Relaxed crystal structures

YCuGa4 (Cmcm), relaxed in r2SCAN:
{"group": "Cmcm", "cell": {"a": 4.064, "b": 15.517, "c": 6.625}, "sites": [["Y", "4c", 0, 0.387, 0.25], ["Cu", "4c", 0, 0.7284, 0.25], ["Ga", "4a", 0, 0, 0], ["Ga", "4c", 0, 0.5732, 0.25], ["Ga", "8f", 0, 0.1818, 0.0525]]}

Cu2Ga3 (P4/mmm), relaxed in r2SCAN:
{"group": "P4/mmm", "cell": {"a": 2.776, "c": 9.345}, "sites": [["Ga", "1c", 0.5, 0.5, 0], ["Cu", "2g", 0, 0, 0.1888], ["Ga", "2h", 0.5, 0.5, 0.3661]]}

YCu2 (Imma), relaxed in MS2:
{"group": "Imma", "cell": {"a": 4.24, "b": 6.816, "c": 7.24}, "sites": [["Y", "4e", 0, 0.25, 0.5451], ["Cu", "8h", 0, 0.0546, 0.1647]]}

Y2Cu3 (Cmce), relaxed in r2SCAN:
{"group": "Cmce", "cell": {"a": 5.12, "b": 9.42, "c": 7.832}, "sites": [["Y", "8f", 0, 0.3396, 0.0984], ["Cu", "4a", 0, 0, 0], ["Cu", "8e", 0.25, 0.093, 0.25]]}

YCu (Cmcm), relaxed in r2SCAN:
{"group": "Cmcm", "cell": {"a": 3.755, "b": 10.237, "c": 4.483}, "sites": [["Y", "4c", 0, 0.1392, 0.25], ["Cu", "4c", 0, 0.4299, 0.25]]}

Y3Cu4 (Immm), relaxed in r2SCAN:
{"group": "Immm", "cell": {"a": 3.688, "b": 18.211, "c": 4.223}, "sites": [["Y", "2a", 0, 0, 0], ["Y", "4h", 0, 0.183, 0.5], ["Cu", "4g", 0, 0.435, 0], ["Cu", "4h", 0, 0.3614, 0.5]]}

YCu (I41/amd), relaxed in r2SCAN:
{"group": "I4_1/amd", "origin": 2, "cell": {"a": 4.175, "c": 19.9}, "sites": [["Y", "8e", 0, 0.25, 0.1787], ["Cu", "8e", 0, 0.25, 0.0329]]}

Y5Cu6 (Cmmm), relaxed in r2SCAN:
{"group": "Cmmm", "cell": {"a": 4.296, "b": 28.872, "c": 3.675}, "sites": [["Y", "2a", 0, 0, 0], ["Y", "4i", 0, 0.3854, 0], ["Y", "4j", 0, 0.198, 0.5], ["Cu", "4j", 0, 0.4592, 0.5], ["Cu", "4j", 0, 0.0866, 0.5], ["Cu", "4i", 0, 0.2763, 0]]}

Y3Cu4 (Immm), relaxed in MS2:
{"group": "Immm", "cell": {"a": 3.686, "b": 18.048, "c": 4.216}, "sites": [["Y", "2a", 0, 0, 0], ["Y", "4h", 0, 0.1836, 0.5], ["Cu", "4g", 0, 0.4347, 0], ["Cu", "4h", 0, 0.3618, 0.5]]}

Y3Cu4 (R-3), relaxed in r2SCAN:
{"group": "R-3", "cell": {"a": 13.04, "c": 5.623}, "sites": [["Y", "18f", 0.0421, 0.2118, 0.2307], ["Cu", "18f", 0.2797, 0.2216, 0.2799], ["Cu", "3a", 0, 0, 0], ["Cu", "3b", 0, 0, 0.5]]}

Y3Cu4 (Cmcm), relaxed in r2SCAN:
{"group": "Cmcm", "cell": {"a": 3.984, "b": 10.16, "c": 13.711}, "sites": [["Y", "8f", 0, 0.2987, 0.1008], ["Y", "4c", 0, 0.0166, 0.25], ["Cu", "8f", 0, 0.5831, 0.0926], ["Cu", "4c", 0, 0.7219, 0.25], ["Cu", "4a", 0, 0, 0]]}
